Relaxed structures from a DFT study of S at the coincidence interface of Cu(111) with two sheets of graphene

They can include metastable forms and reference structures, such as a clean host or a free molecule. Learned potentials proposed many of the starting structures, and made any amorphous part.

A slab (C52Cu84), relaxed in r2SCAN+rVV10 with the first 38 atoms held:
136
Lattice="7.5521 4.3602 0 -7.5521 4.3602 0 0 0 31.86" pbc="T T F"
C -0.976 0.972 9.832
C 1.734 1.643 9.83
C 3.09 1.979 9.83
C -0.589 2.314 9.825
C 0.766 2.649 9.824
C -2.912 2.985 9.829
C -1.557 3.321 9.824
C 3.477 3.32 9.829
C -5.236 3.655 9.83
C 4.833 3.656 9.832
C -3.881 3.991 9.83
C 1.154 3.991 9.818
C 2.509 4.326 9.824
C -6.204 4.662 9.83
C -1.17 4.662 9.818
C 0.186 4.997 9.815
C 5.22 4.997 9.832
C -3.493 5.333 9.83
C -2.138 5.668 9.824
C 2.897 5.668 9.825
C 4.252 6.003 9.832
C 0.573 6.339 9.818
C 1.929 6.674 9.824
C -1.75 7.01 9.825
C -0.395 7.345 9.824
C -0.008 8.686 9.829
Cu -1.072 1.363 13.087
Cu 1.446 1.365 13.088
Cu -4.851 3.544 13.088
Cu -2.331 3.541 13.09
Cu 0.188 3.544 13.093
Cu 2.705 3.545 13.09
Cu 5.219 3.543 13.087
Cu -3.59 5.722 13.088
Cu -1.074 5.722 13.093
Cu 1.443 5.726 13.093
Cu 3.962 5.725 13.087
Cu 0.183 7.905 13.09
C -0.904 1.024 6.467
C 0.451 1.359 6.466
C -1.872 2.03 6.467
C 3.163 2.03 6.467
C -4.196 2.701 6.467
C 0.839 2.701 6.466
C 2.194 3.036 6.466
C -1.485 3.372 6.466
C -0.129 3.707 6.465
C 4.905 3.707 6.467
C -3.809 4.042 6.467
C 6.261 4.043 6.467
C -2.453 4.378 6.466
C 2.582 4.378 6.466
C -6.132 4.713 6.467
C 3.937 4.713 6.467
C -4.777 5.049 6.467
C 0.258 5.049 6.465
C 1.613 5.384 6.465
C -2.066 5.719 6.465
C -0.71 6.055 6.465
C 4.324 6.055 6.467
C -3.034 6.726 6.466
C 2.001 6.726 6.466
C -0.323 7.396 6.465
C 1.032 7.732 6.466
Cu 0.185 0.638 15.125
Cu -3.592 2.817 15.125
Cu -1.073 2.816 15.127
Cu 1.445 2.817 15.127
Cu 3.962 2.816 15.126
Cu -4.849 4.997 15.126
Cu -2.333 4.996 15.127
Cu 0.185 4.997 15.129
Cu 2.703 4.997 15.126
Cu 5.22 4.997 15.124
Cu -1.074 7.178 15.127
Cu 1.443 7.178 15.127
Cu -2.327 2.093 17.176
Cu 0.191 2.094 17.177
Cu 2.708 2.093 17.177
Cu -6.103 4.274 17.177
Cu -3.586 4.273 17.177
Cu -1.068 4.273 17.178
Cu 1.45 4.273 17.178
Cu 3.967 4.273 17.176
Cu 6.484 4.274 17.176
Cu -2.327 6.453 17.177
Cu 0.19 6.454 17.178
Cu 2.708 6.454 17.177
Cu -1.069 1.367 19.233
Cu 1.449 1.367 19.234
Cu -4.845 3.547 19.234
Cu -2.328 3.546 19.234
Cu 0.19 3.546 19.234
Cu 2.708 3.546 19.234
Cu 5.225 3.546 19.233
Cu -3.586 5.726 19.234
Cu -1.069 5.727 19.234
Cu 1.449 5.727 19.234
Cu 3.966 5.726 19.233
Cu 0.19 7.907 19.234
Cu 0.19 0.64 21.291
Cu -3.586 2.82 21.291
Cu -1.069 2.82 21.291
Cu 1.449 2.82 21.291
Cu 3.966 2.82 21.291
Cu -4.845 5 21.291
Cu -2.327 5 21.291
Cu 0.19 5 21.291
Cu 2.707 5 21.291
Cu 5.225 5 21.291
Cu -1.069 7.18 21.291
Cu 1.449 7.18 21.291
Cu -2.322 2.096 23.342
Cu 0.195 2.096 23.342
Cu 2.712 2.096 23.342
Cu -6.098 4.276 23.342
Cu -3.581 4.276 23.342
Cu -1.064 4.276 23.342
Cu 1.454 4.276 23.342
Cu 3.971 4.276 23.342
Cu 6.489 4.276 23.342
Cu -2.322 6.456 23.342
Cu 0.195 6.456 23.342
Cu 2.712 6.456 23.342
Cu -1.065 1.369 25.381
Cu 1.453 1.369 25.38
Cu -4.841 3.549 25.38
Cu -2.323 3.549 25.38
Cu 0.194 3.549 25.381
Cu 2.712 3.549 25.381
Cu 5.229 3.549 25.38
Cu -3.582 5.729 25.38
Cu -1.065 5.729 25.381
Cu 1.453 5.729 25.381
Cu 3.97 5.729 25.381
Cu 0.194 7.909 25.381
